Relaxed crystal structures

BaPdZn (P63/mmc), relaxed in r2SCAN:
{"group": "P6_3/mmc", "cell": {"a": 4.467, "c": 9.248}, "sites": [["Ba", "2a", 0, 0, 0], ["Pd", "2c", "1/3", "2/3", 0.25], ["Zn", "2d", "1/3", "2/3", 0.75]]}

BaPdSi (P213), relaxed in r2SCAN:
{"group": "P2_13", "cell": {"a": 6.702}, "sites": [["Ba", "4a", 0.1132, 0.1132, 0.1132], ["Pd", "4a", 0.845, 0.845, 0.845], ["Si", "4a", 0.4047, 0.4047, 0.4047]]}

BaPd2Sb2 (I4/mmm), relaxed in r2SCAN:
{"group": "I4/mmm", "cell": {"a": 4.741, "c": 11.117}, "sites": [["Ba", "2a", 0, 0, 0], ["Pd", "4d", 0, 0.5, 0.25], ["Sb", "4e", 0, 0, 0.3645]]}

BaPd4B (Pnma), relaxed in r2SCAN:
{"group": "Pnma", "cell": {"a": 6.14, "b": 5.642, "c": 12.064}, "sites": [["Ba", "4c", 0.1862, 0.25, 0.1645], ["Pd", "4c", 0.1077, 0.25, 0.7323], ["Pd", "4c", 0.4364, 0.25, 0.5595], ["Pd", "8d", 0.1664, 0.506, 0.4185], ["B", "4c", 0.097, 0.25, 0.5517]]}

BaPd4B (Pnma), relaxed in MS2:
{"group": "Pnma", "cell": {"a": 6.085, "b": 5.606, "c": 11.983}, "sites": [["Ba", "4c", 0.1856, 0.25, 0.1652], ["Pd", "4c", 0.1099, 0.25, 0.7327], ["Pd", "4c", 0.4388, 0.25, 0.559], ["Pd", "8d", 0.1674, 0.5056, 0.4179], ["B", "4c", 0.0968, 0.25, 0.5515]]}

BaPdSi (P213), relaxed in MS2:
{"group": "P2_13", "cell": {"a": 6.676}, "sites": [["Ba", "4a", 0.1153, 0.1153, 0.1153], ["Pd", "4a", 0.8447, 0.8447, 0.8447], ["Si", "4a", 0.4062, 0.4062, 0.4062]]}

Ba4Pd4Si4H (R3), no spin, relaxed in r2SCAN:
{"group": "R3", "cell": {"a": 9.577, "c": 11.474}, "sites": [["Ba", "3a", 0, 0, 0], ["Ba", "9b", 0.0146, 0.7545, 0.4884], ["Pd", "3a", 0, 0, 0.2736], ["Pd", "9b", 0.0386, 0.2727, 0.7329], ["Si", "3a", 0, 0, 0.703], ["Si", "9b", 0.1046, 0.4009, 0.9197], ["H", "3a", 0, 0, 0.5648]]}

BaPd2As2 (I4/mmm), relaxed in r2SCAN:
{"group": "I4/mmm", "cell": {"a": 4.527, "c": 20.709}, "sites": [["Ba", "4e", 0, 0, 0.1239], ["Pd", "4c", 0, 0.5, 0], ["Pd", "4e", 0, 0, 0.3053], ["As", "4d", 0, 0.5, 0.25], ["As", "4e", 0, 0, 0.4334]]}

Ba2Pd5Ge4 (Cmce), relaxed in r2SCAN:
{"group": "Cmce", "cell": {"a": 11.092, "b": 14.227, "c": 5.894}, "sites": [["Ba", "8f", 0, 0.1431, 0.4642], ["Pd", "4a", 0, 0, 0], ["Pd", "8e", 0.25, 0.0241, 0.25], ["Pd", "8e", 0.25, 0.2269, 0.25], ["Ge", "16g", 0.1695, 0.1238, 0.9403]]}

BaPd2Bi2 (P21/m), relaxed in r2SCAN:
{"group": "P2_1/m", "cell": {"a": 4.974, "b": 4.895, "c": 10.897, "beta": 91.43}, "sites": [["Ba", "2e", 0.2401, 0.25, 0.2413], ["Pd", "2e", 0.2512, 0.25, 0.6246], ["Pd", "2e", 0.806, 0.25, 0.0008], ["Bi", "2e", 0.2865, 0.25, 0.881], ["Bi", "2e", 0.747, 0.25, 0.5014]]}

BaPdAs2 (Cmcm), relaxed in r2SCAN:
{"group": "Cmcm", "cell": {"a": 4.727, "b": 17.349, "c": 4.608}, "sites": [["Ba", "4c", 0, 0.1055, 0.25], ["Pd", "4c", 0, 0.3126, 0.25], ["As", "4c", 0, 0.4619, 0.25], ["As", "4c", 0, 0.7498, 0.25]]}
